Relaxed structures: SrCuGaN

One point defect at a time was put into SrCuGaN: N-on-Ga antisite; Sr vacancy. The perfect cell has 32 atoms. Its lattice was held, and the atoms relaxed.

SrCuGaN (P4/nmm), relaxed in PBEsol:
{"group": "P4/nmm", "origin": 2, "cell": {"a": 3.747, "c": 9.541}, "sites": [["Cu", "2a", 0.25, 0.75, 0], ["Ga", "2c", 0.25, 0.25, 0.8292], ["N", "2c", 0.25, 0.25, 0.6374], ["Sr", "2c", 0.25, 0.25, 0.3698]]}

A neutral N-on-Ga antisite in SrCuGaN (P4/nmm), 32-atom cell, relaxed in r2SCAN:
{"group": "I4mm", "cell": {"a": 7.572, "c": 19.147}, "sites": [["Cu", "8d", 0, 0.2493, 0.5048], ["Cu", "8d", 0, 0.2509, 0.0004], ["Ga", "2a", 0, 0, 0.9172], ["Ga", "4b", 0, 0.5, 0.4175], ["Ga", "8c", 0.2471, 0.2471, 0.0863], ["N", "2a", 0, 0, 0.3116], ["N", "2a", 0, 0, 0.3741], ["N", "2a", 0, 0, 0.82], ["N", "4b", 0, 0.5, 0.3214], ["N", "8c", 0.2493, 0.2493, 0.6824], ["Sr", "2a", 0, 0, 0.1766], ["Sr", "2a", 0, 0, 0.6831], ["Sr", "4b", 0, 0.5, 0.1864], ["Sr", "8c", 0.2432, 0.2432, 0.8178]]}

A neutral N-on-Ga antisite in SrCuGaN (P4/nmm), 32-atom cell, relaxed in PBEsol:
{"group": "I4mm", "cell": {"a": 7.493, "c": 19.082}, "sites": [["Cu", "8d", 0, 0.2467, 0.5032], ["Cu", "8d", 0, 0.2509, 0.0008], ["Ga", "2a", 0, 0, 0.9169], ["Ga", "4b", 0, 0.5, 0.4172], ["Ga", "8c", 0.2485, 0.2485, 0.0867], ["N", "2a", 0, 0, 0.3107], ["N", "2a", 0, 0, 0.3739], ["N", "2a", 0, 0, 0.8195], ["N", "4b", 0, 0.5, 0.3207], ["N", "8c", 0.249, 0.249, 0.6832], ["Sr", "2a", 0, 0, 0.1771], ["Sr", "2a", 0, 0, 0.6844], ["Sr", "4b", 0, 0.5, 0.187], ["Sr", "8c", 0.2443, 0.2443, 0.818]]}

A neutral Sr vacancy in SrCuGaN (P4/nmm), 32-atom cell, relaxed in r2SCAN:
{"group": "I4mm", "cell": {"a": 7.572, "c": 19.147}, "sites": [["Cu", "8d", 0, 0.2502, 0.9944], ["Cu", "8d", 0, 0.2712, 0.5075], ["Ga", "2a", 0, 0, 0.4363], ["Ga", "2a", 0, 0, 0.9089], ["Ga", "4b", 0, 0.5, 0.4123], ["Ga", "8c", 0.2104, 0.2104, 0.0886], ["N", "2a", 0, 0, 0.3426], ["N", "2a", 0, 0, 0.8143], ["N", "4b", 0, 0.5, 0.3178], ["N", "8c", 0.2391, 0.2391, 0.6774], ["Sr", "2a", 0, 0, 0.6775], ["Sr", "4b", 0, 0.5, 0.1826], ["Sr", "8c", 0.244, 0.244, 0.3096]]}

A neutral Sr vacancy in SrCuGaN (P4/nmm), 32-atom cell, relaxed in PBEsol:
{"group": "I4mm", "cell": {"a": 7.493, "c": 19.082}, "sites": [["Cu", "8d", 0, 0.2495, 0.994], ["Cu", "8d", 0, 0.2703, 0.5085], ["Ga", "2a", 0, 0, 0.4358], ["Ga", "2a", 0, 0, 0.9081], ["Ga", "4b", 0, 0.5, 0.4121], ["Ga", "8c", 0.2103, 0.2103, 0.0889], ["N", "2a", 0, 0, 0.3417], ["N", "2a", 0, 0, 0.813], ["N", "4b", 0, 0.5, 0.317], ["N", "8c", 0.2394, 0.2394, 0.6783], ["Sr", "2a", 0, 0, 0.677], ["Sr", "4b", 0, 0.5, 0.1827], ["Sr", "8c", 0.2441, 0.2441, 0.3094]]}
